Relaxed surfaces of Y3Sc2Ga3O12 (Ibca)

Miller indices refer to the conventional cell with roughly a = 12.5 Å, b = 12.5 Å, c = 12.5 Å. A slab's termination, or an adsorbate's site, needn't be the most stable one. Unless it was free, the lattice is the bulk crystal's, which may come from another functional.

A (100) slab (24 Ga, 96 O, 16 Sc and 24 Y atoms), relaxed in r2SCAN with the first 64 atoms held:
160
Lattice="12.3889 0 0 0 12.4095 0 0 0 27.9692" pbc="T T F"
O 7.386 2.329 12.128
O 5.003 3.876 12.128
O 11.198 8.533 12.128
O 1.191 10.081 12.128
Y 1.56 0 12.39
Ga 4.684 0 12.39
Y 7.754 0 12.39
Ga 10.878 0 12.39
Sc 3.097 3.102 12.39
Sc 9.292 3.102 12.39
Ga 1.511 6.205 12.39
Y 4.635 6.205 12.39
Ga 7.705 6.205 12.39
Y 10.829 6.205 12.39
Sc 3.097 9.307 12.39
Sc 9.292 9.307 12.39
O 1.191 2.329 12.652
O 11.198 3.876 12.652
O 5.003 8.533 12.652
O 7.386 10.081 12.652
O 9.684 1.185 13.146
O 2.705 5.02 13.146
O 8.9 7.389 13.146
O 3.489 11.225 13.146
O 5.86 0.64 13.663
O 6.528 5.565 13.663
O 0.334 6.844 13.663
O 12.055 11.77 13.663
Sc 0 3.102 13.993
Y 6.194 3.102 13.976
Y 0 9.307 13.976
Sc 6.194 9.307 13.993
O 3.796 2.759 14.343
O 8.593 3.446 14.343
O 2.399 8.964 14.343
O 9.99 9.651 14.343
O 1.856 0.386 14.844
O 10.533 5.819 14.844
O 4.339 6.59 14.844
O 8.05 12.024 14.844
O 11.678 1.827 15.304
O 0.711 4.377 15.304
O 6.906 8.032 15.304
O 5.483 10.582 15.304
Ga 0 0 15.553
Ga 6.194 0 15.553
Y 9.292 1.509 15.553
Ga 3.097 1.555 15.553
Ga 9.292 4.649 15.553
Y 3.097 4.696 15.553
Ga 0 6.205 15.553
Ga 6.194 6.205 15.553
Y 9.292 7.714 15.553
Ga 3.097 7.76 15.553
Y 3.097 10.901 15.553
Ga 9.292 10.854 15.553
O 6.906 1.827 15.802
O 5.483 4.377 15.802
O 11.678 8.032 15.802
O 0.711 10.582 15.802
O 4.339 0.386 16.261
O 8.05 5.819 16.261
O 1.856 6.59 16.261
O 10.533 12.024 16.261
Y 6.195 3.103 7.794
Y 0 9.308 7.794
O 8.378 2.786 8.072
O 4.011 3.42 8.072
O 10.206 8.991 8.072
O 2.183 9.625 8.072
O 10.495 0.289 8.667
O 1.894 5.916 8.668
O 8.088 6.494 8.667
O 4.301 12.121 8.668
O 0.81 1.707 8.943
O 11.579 4.498 8.943
O 5.384 7.912 8.943
O 7.005 10.703 8.943
Ga 9.256 1.57 9.173
Ga 3.133 4.635 9.174
Ga 9.328 7.775 9.173
Ga 3.061 10.84 9.174
Y 3.017 1.524 9.318
Y 9.372 4.681 9.318
Y 3.177 7.729 9.318
Y 9.212 10.886 9.318
Ga 12.306 0.154 9.404
O 5.759 1.748 9.36
O 6.63 4.457 9.361
Ga 0.083 6.052 9.404
Ga 6.277 6.358 9.404
O 0.435 7.953 9.36
O 11.954 10.662 9.361
Ga 6.112 12.256 9.404
O 8.076 0.404 10.027
O 4.313 5.801 10.028
O 10.508 6.609 10.027
O 1.881 12.006 10.028
O 9.981 2.754 10.417
O 2.408 3.451 10.417
O 8.603 8.959 10.417
O 3.786 9.656 10.417
Y 0 3.102 10.561
Y 6.194 9.307 10.561
Sc 6.194 3.102 10.799
Sc 0 9.307 10.799
O 12.047 0.701 11.187
O 0.341 5.504 11.187
O 6.536 6.906 11.187
O 5.853 11.709 11.187
O 3.57 1.23 11.593
O 8.82 4.976 11.593
O 2.624 7.435 11.593
O 9.763 11.181 11.593
O 10.037 3.413 16.726
O 8.546 9.618 16.726
O 2.39 2.771 16.768
O 3.805 8.976 16.768
Y 0.055 3.018 17.163
Sc 6.208 3.133 17.209
Y 6.139 9.222 17.163
Sc 12.376 9.338 17.209
O 0.333 0.691 17.405
O 12.029 5.557 17.39
O 5.862 6.895 17.405
O 6.554 11.762 17.39
O 3.564 4.992 18.019
O 2.63 11.197 18.019
O 8.902 1.204 18.15
O 9.681 7.409 18.15
O 7.576 3.955 18.313
O 11.007 10.16 18.313
O 4.951 2.266 18.378
O 1.244 8.471 18.378
Y 4.552 0.06 18.571
Sc 3.108 3.034 18.649
Sc 9.359 3.171 18.584
Y 1.642 6.265 18.571
Sc 3.087 9.238 18.649
Sc 9.224 9.376 18.584
Ga 7.636 0.044 18.717
Y 7.676 6.132 18.67
Ga 10.947 6.248 18.717
Y 10.908 12.337 18.67
Ga 1.448 0.037 18.819
Ga 4.747 6.242 18.819
O 11.247 2.54 19.123
O 1.236 3.903 19.124
O 7.337 8.745 19.123
O 4.959 10.108 19.124
O 2.763 1.184 19.361
O 3.432 7.389 19.361
O 9.961 4.883 19.544
O 8.623 11.088 19.544
O 6.065 5.863 19.96
O 12.272 6.102 20.024
O 0.129 12.068 19.96
O 6.312 12.307 20.024
Sc 11.965 4.107 20.13
Sc 6.618 10.311 20.13

A (211) slab (24 Ga, 96 O, 16 Sc and 24 Y atoms), relaxed in r2SCAN with the first 62 atoms held:
160
Lattice="10.8114 0 0 0.0236 17.5351 0 0 0 26.2475" pbc="T T F"
O 2.983 5.411 11.092
O 8.376 3.292 11.158
O 1.906 9.541 11.306
O 7.411 16.719 11.258
Ga 6.57 3.3 11.529
Ga 1.186 5.462 11.515
Y 6.609 12.033 11.509
Y 1.225 14.263 11.496
O 7.478 9.83 11.813
O 2.015 16.48 11.801
O 1.079 1.78 11.895
O 6.511 6.857 11.898
Sc 2.985 2.177 12.137
Sc 2.997 10.945 12.137
Sc 8.423 6.561 12.172
Ga 0.304 8.753 12.154
Sc 5.71 8.753 12.154
Sc 8.434 15.328 12.172
Ga 0.316 17.52 12.154
Sc 5.722 17.52 12.154
O 4.908 10.648 12.411
O 10.341 15.725 12.413
O 9.405 1.026 12.508
O 3.942 7.675 12.496
Y 10.195 3.242 12.813
Y 4.81 5.472 12.8
Ga 10.234 12.043 12.794
Ga 4.85 14.205 12.78
O 9.514 7.964 13.002
O 4.009 0.786 13.051
O 8.437 12.095 13.217
O 3.044 14.213 13.151
O 6.273 3.679 13.313
O 0.803 5.105 13.283
O 10.688 10.337 13.338
O 3.532 3.565 13.398
O 5.288 15.887 13.398
O 8.865 5.155 13.468
O 5.902 12.92 13.59
O 0.42 13.387 13.567
O 1.234 8.063 13.813
O 6.638 0.721 13.886
O 2.655 11.239 14.037
Ga 8.437 1.076 14.08
Ga 3.02 7.682 14.094
Y 8.475 9.877 14.061
O 8.062 14.929 14.057
Y 3.06 16.415 14.074
O 0.863 17.303 14.09
O 6.255 9.002 14.17
Y 4.851 2.174 14.723
O 0.83 2.734 14.736
O 8.811 2.781 14.685
Sc 2.149 4.366 14.719
Ga 7.555 4.366 14.719
O 3.467 5.999 14.702
Y 10.258 6.558 14.716
Y 4.863 10.942 14.723
Sc 2.161 13.134 14.719
Ga 7.566 13.134 14.719
Y 10.27 15.326 14.716
O 6.298 5.952 14.754
O 4.758 3.38 8.144
Ga 6.539 3.357 8.098
Ga 1.256 5.483 8.092
O 10.276 5.466 8.082
O 7.706 14.053 8.304
O 6.857 1.636 8.443
O 7.503 4.789 8.398
O 2.171 4.05 8.485
O 1.515 7.217 8.469
O 2.664 10.104 8.666
O 8.425 16.75 8.809
O 9.84 2.393 8.951
O 4.4 6.253 9.022
O 2.579 0.418 9.081
O 7.974 8.273 9.095
Y 4.669 1.363 9.186
Y 10.09 7.389 9.205
Ga 4.347 10.271 9.172
Ga 10.049 16.217 9.28
O 4.997 11.909 9.444
Sc 8.942 13.202 9.441
Sc 9.306 4.236 9.452
Ga 3.859 4.466 9.494
Y 6.516 6.489 9.538
Y 6.733 15.433 9.514
Y 1.097 2.139 9.58
O 10.61 14.571 9.564
O 8.038 11.443 9.719
O 2.778 14.723 9.703
Y 0.981 10.851 9.805
Ga 3.859 13.281 9.961
Y 8.404 1.118 10.088
Y 2.995 7.563 10.117
O 4.979 8.849 10.08
O 10.637 0.095 10.232
Ga 8.318 9.72 10.153
Ga 2.985 16.526 10.162
O 4.848 16.816 10.241
O 3.362 2.71 10.318
O 10.203 9.42 10.347
O 8.807 6.079 10.354
O 0.205 4.124 10.738
O 5.558 4.595 10.723
O 2.486 12.318 10.807
O 7.86 13.941 10.948
O 6.022 1.639 11.019
O 10.629 12.359 11.001
O 5.233 13.928 11.008
O 0.684 7.177 11.056
O 3.506 9.015 15.218
O 8.926 17.245 15.236
Ga 1.214 1.044 15.379
Ga 6.618 7.666 15.383
Y 1.245 9.841 15.434
Y 6.68 16.342 15.382
O 3.051 0.688 15.52
O 8.434 8.01 15.508
O 7.1 11.377 15.516
O 1.741 15.037 15.453
O 3.942 12.717 15.818
O 9.246 13.5 15.756
O 3.605 3.669 16.042
O 8.916 5.05 16.021
O 9.847 10.361 15.962
O 6.573 14.223 15.993
O 6.362 3.547 16.132
O 4.511 15.808 16.167
O 0.879 5.167 16.257
Y 10.09 3.264 16.426
Y 4.757 5.447 16.403
O 1.129 12.068 16.382
O 0.2 7.897 16.584
O 5.482 0.838 16.682
Ga 10.051 12.1 16.658
O 0.164 1.165 16.841
O 5.534 7.599 16.831
Ga 4.828 14.034 16.922
Ga 3.992 8.7 17.048
Ga 3.928 17.399 16.986
Sc 9.189 8.864 17.114
O 4.908 10.436 17.154
Sc 9.428 17.419 17.199
O 10.488 15.681 17.273
Sc 6.723 2.168 17.422
Sc 1.37 6.609 17.428
O 3.23 6.878 17.535
O 2.358 9.683 17.474
Sc 6.859 11.183 17.548
Sc 1.73 15.347 17.458
O 7.682 16.377 17.471
O 8.562 1.903 17.621
Y 3.129 11.755 17.662
Y 7.979 14.224 17.682
O 8.857 12.226 18.048
O 3.1 13.928 18.001
O 7.77 9.541 18.122
O 5.988 13.05 18.139
O 2.648 16.937 18.113

A (132) slab (48 Ga, 192 O, 32 Sc and 48 Y atoms), relaxed in r2SCAN with the first 165 atoms held:
320
Lattice="10.8114 0 0 -3.1282 27.1149 0 0 0 30.6991" pbc="T T F"
O 7.701 11.531 11.912
O 4.959 11.648 11.993
O 5.715 14.396 12.009
O 1.09 17.228 11.952
O 3.881 23.425 12.19
O 2.659 25.923 12.209
O 10.633 1.249 12.489
O 5.237 1.841 12.539
O 8.51 3.544 12.582
O -1.69 23.04 12.628
O 8.003 0.438 12.697
Y 2.68 4.972 12.685
O 4.888 5.717 12.744
Y 0.934 8.366 12.675
Sc 6.511 18.516 12.69
Ga 4.803 21.916 12.714
O 4.988 9.1 12.758
O 7.737 8.942 12.866
O 8.249 14.311 12.91
O 6.883 16.604 12.923
O 6.589 22.305 12.984
Ga 6.205 0.37 13.097
O 2.751 2.664 13.054
Ga 8.121 7.154 13.101
Ga 3.678 10.54 13.099
Sc 9.083 10.54 13.099
Ga -0.765 13.927 13.097
O 4.605 18.416 13.144
Ga 1.151 20.711 13.101
Sc 2.114 24.098 13.099
Ga 7.519 24.098 13.099
O -2.362 25.89 13.214
O 0.472 4.477 13.274
O 9.918 6.77 13.287
O -0.382 12.139 13.332
O 2.367 11.98 13.439
Sc 0.844 2.565 13.508
Y 6.422 12.714 13.522
O 2.468 15.364 13.454
Y 4.676 16.109 13.512
O -0.648 20.643 13.5
Ga -0.576 26.28 13.483
O -1.154 17.537 13.615
O 5.917 25.156 13.57
O 2.119 19.24 13.659
O 7.534 19.832 13.709
O 1.568 22.272 13.989
O 0.346 24.771 14.007
O 6.265 3.852 14.245
O 1.64 6.685 14.188
O 2.396 9.433 14.205
Y 9.79 0.118 14.344
O -0.345 9.55 14.285
Sc 2.81 13.662 14.349
Y 1.074 17.07 14.334
O 4.365 21.145 14.336
Ga 8.072 3.504 14.373
O 4.721 14.017 14.54
O -0.311 14.995 14.533
O 7.122 6.858 14.623
O 4.934 11.022 14.61
O 7.765 11.086 14.637
Y 4.446 2.27 14.735
Y 8.288 15.828 14.735
Ga -0.024 5.686 14.758
Sc 5.382 5.686 14.758
Y 6.318 9.102 14.78
Sc -1.588 19.244 14.758
Ga 3.818 19.244 14.758
Y -0.652 22.659 14.78
O 2.999 0.286 14.878
O 5.83 0.35 14.905
O 3.642 4.514 14.892
O 7.947 23.492 14.982
O 2.915 24.47 14.975
Ga 2.693 7.868 15.142
O 0.298 1.822 15.23
Y 0.974 11.255 15.171
O 3.271 17.342 15.179
Y 6.562 21.418 15.181
Sc 4.826 24.825 15.166
O 8.368 1.939 15.311
O 9.124 4.687 15.327
O 4.499 7.52 15.27
O 7.29 13.716 15.508
O 6.068 16.215 15.527
O 0.102 18.655 15.806
O 1.719 13.331 15.945
O 5.517 19.247 15.856
O -2.021 20.95 15.9
Sc -0.892 8.807 16.007
Ga 8.212 12.207 16.032
O 8.284 17.844 16.015
Y 2.96 22.378 16.003
Y 1.214 25.773 15.993
O 5.168 23.123 16.061
O 5.269 26.507 16.076
O 0.847 4.602 16.228
O -0.519 6.895 16.241
O -2.793 26.348 16.183
O -0.813 12.597 16.302
Sc 1.681 0.832 16.416
Ga 7.087 0.832 16.416
Ga 2.644 4.218 16.414
Ga 4.56 11.002 16.419
Ga 0.117 14.389 16.416
Sc 5.522 14.389 16.416
Ga 6.485 17.776 16.414
O 3.031 20.071 16.371
Ga -2.41 24.56 16.419
O 8.014 8.708 16.461
O 1.047 16.182 16.531
O 3.027 2.43 16.649
O 0.753 21.883 16.592
O -0.613 24.176 16.605
O 5.776 2.272 16.757
Y 9.831 3.006 16.84
O 5.877 5.655 16.771
Y 8.085 6.4 16.83
O 2.761 10.934 16.818
Ga 2.833 16.571 16.801
Sc 1.125 19.971 16.825
O 2.255 7.828 16.933
O -1.485 15.447 16.887
O 5.528 9.532 16.976
O 0.132 10.123 17.026
O 4.977 12.564 17.306
O 3.755 15.062 17.325
O 1.921 24.091 17.506
O 2.677 26.839 17.522
O 6.546 21.259 17.563
O -0.065 26.956 17.603
Sc 6.219 3.953 17.666
Y 4.483 7.361 17.652
O 7.774 11.436 17.653
Y -0.741 17.524 17.662
Ga 8.352 20.91 17.691
O 8.343 1.313 17.928
O 8.13 4.309 17.858
O 3.098 5.286 17.851
O 7.403 24.265 17.94
O 0.362 1.377 17.955
Y 0.885 6.119 18.052
Sc 1.821 9.535 18.075
Ga 7.227 9.535 18.075
Y 2.757 12.95 18.098
Y 4.727 19.677 18.052
Ga 0.257 23.092 18.075
Sc 5.663 23.092 18.075
Y 6.599 26.508 18.098
O 3.28 17.692 18.195
O 6.111 17.756 18.223
O 3.922 21.92 18.21
O 0.544 13.783 18.299
O 6.324 14.761 18.292
Y 4.383 1.546 18.489
O 6.68 7.634 18.497
Y -0.84 11.709 18.499
Sc 8.235 15.117 18.484
O 0.579 19.228 18.548
Ga 2.973 25.274 18.459
O -2.163 19.346 18.628
O -1.407 22.093 18.644
O 4.78 24.926 18.587
O -0.112 4.008 18.825
O 6.982 2.176 7.724
O -1.08 16.845 8.291
Sc 0.787 17.25 8.333
O 3.125 5.67 8.647
Y 7.948 3.691 8.78
O 1.049 19.066 8.971
Sc 6.364 1.042 9.149
O 6.808 11.15 9.378
Ga 4.667 16.65 9.38
O 4.78 22.58 9.404
Ga 4.386 4.795 9.483
O 8.713 5.665 9.45
O 1.228 15.792 9.463
O 6.169 4.93 9.557
Y 8.158 17.721 9.572
O 4.414 18.813 9.629
Y -0.703 14.663 9.729
O 3.391 26.185 9.661
Sc 1.753 6.45 9.817
O -0.551 12.455 9.827
O 4.509 1.057 9.885
O 8.015 8.449 9.876
Sc 5.546 20.325 9.92
O 9.854 3.137 10.024
Ga 7.233 6.683 10.008
O 7.297 21.649 9.966
Ga 0.826 3.049 10.095
Sc 8.224 12.219 10.084
O 7.977 14.164 10.051
O 6.506 16.581 10.126
Ga 0.175 20.107 10.126
Ga 6.383 23.141 10.051
O -0.924 25.246 10.121
O -0.734 21.675 10.173
O 1.806 1.637 10.309
O 5.636 7.631 10.302
O 9.432 0.058 10.403
O 7.216 2.408 10.427
Ga 9.66 8.646 10.383
Y 1.249 26.057 10.443
O 0.066 7.326 10.532
Y 2.907 22.345 10.477
O 1.178 4.731 10.632
O 3.996 3.766 10.946
O 2.812 13.478 10.861
O -1.163 19.072 10.927
O 6.977 19.314 10.922
Sc -0.68 23.484 10.919
Y 6.4 9.897 10.981
O -1.735 16.352 10.969
O 6.883 24.531 11.049
Y -2.397 26.741 10.991
O 1.321 23.753 11.107
Ga 4.513 13.232 11.238
Sc 2.06 15.406 11.336
O 3.758 16.549 11.306
O 1.604 20.625 11.267
Y 4.877 25.732 11.31
Sc 8.93 1.738 11.397
Ga 3.581 1.835 11.384
Y 1.073 11.867 11.425
Ga 7.314 15.323 11.409
O 4.277 20.77 11.4
Y 9.765 5.206 11.489
O 2.611 6.91 11.487
O -0.508 9.889 11.484
Y 3.07 18.629 11.485
O 2.29 10.012 11.677
O 0.318 14.296 11.663
O 7.6 5.996 11.777
Y 6.227 3.935 11.931
Sc 4.52 7.467 11.856
Ga -0.683 17.521 11.876
Y -2.397 20.946 11.853
O -0.115 27.112 11.917
O 9.453 6.527 18.862
O 3.549 8.918 19.044
O 8.885 9.632 19.131
O 1.483 11.343 19.142
O 5.049 3.616 19.175
Y 4.708 16.081 19.187
O 0.822 8.205 19.314
Y 6.448 12.493 19.337
O 8.648 16.798 19.339
Sc -0.652 26.249 19.294
Ga 0.745 2.485 19.399
O 8.628 13.414 19.363
O 0.597 16.698 19.411
O 2.56 2.804 19.533
O -0.149 24.387 19.461
O 6.249 10.302 19.628
Sc 8.846 4.703 19.716
Ga 0.918 14.905 19.729
O 1.142 22.097 19.658
O -2.532 26.093 19.653
Ga 7.966 1.38 19.763
Ga 3.351 4.716 19.778
O 4.442 6.47 19.844
Ga 9.836 8.108 19.808
O 2.79 14.73 19.85
Ga 7.299 18.286 19.794
Sc 1.811 18.396 19.801
Ga 2.957 21.667 19.804
O 4.224 12.247 19.905
O 6.1 19.785 19.93
O 3.208 19.863 19.864
O 6.137 1.279 20.071
O 1.835 5.813 20.103
O 6.164 22.93 20.121
Ga 6.224 6.892 20.181
Y -0.925 20.217 20.315
Y -2.395 23.684 20.302
O 2.709 25.448 20.305
O 5.772 27.003 20.343
O 3.537 0.407 20.371
Sc 4.263 10.229 20.352
O 8.203 2.983 20.577
O 7.086 5.348 20.585
Y 2.674 7.698 20.74
O 6.066 17.016 20.727
Y 4.988 24.681 20.843
O 0.489 1.609 20.994
O -0.506 11.659 20.981
Ga 1.347 11.359 21.053
Ga 3.554 13.528 21.108
Sc 6.492 21.205 21.08
O 3.427 22.903 21.14
Y 1.323 23.843 21.124
Y 5.909 3.389 21.202
Y 7.864 9.907 21.205
O 5.134 14.523 21.163
O -0.191 14.759 21.154
Y -0.944 16.921 21.231
O 0.471 18.699 21.238
O 8.51 18.668 21.202
O -2.477 21.616 21.177
O 2.441 9.878 21.347
Sc 9.133 13.3 21.332
Ga 7.602 26.869 21.264
O 7.49 12.098 21.355
Sc 5.172 0.061 21.455
O 3.801 4.034 21.504
O 6.208 8.221 21.535
O 9.221 8.288 21.474
Ga 6.55 15.548 21.629
Y 2.723 2.101 21.7
O 4.828 8.738 21.665
O 6.96 25.099 21.686
O 2.209 12.737 21.95
O 8.203 15.184 22.048
O -0.85 23.936 21.995
O 4.817 1.712 22.409
O -1.659 26.994 22.541
O 1.191 25.655 22.584
Ga -0.627 25.574 22.661
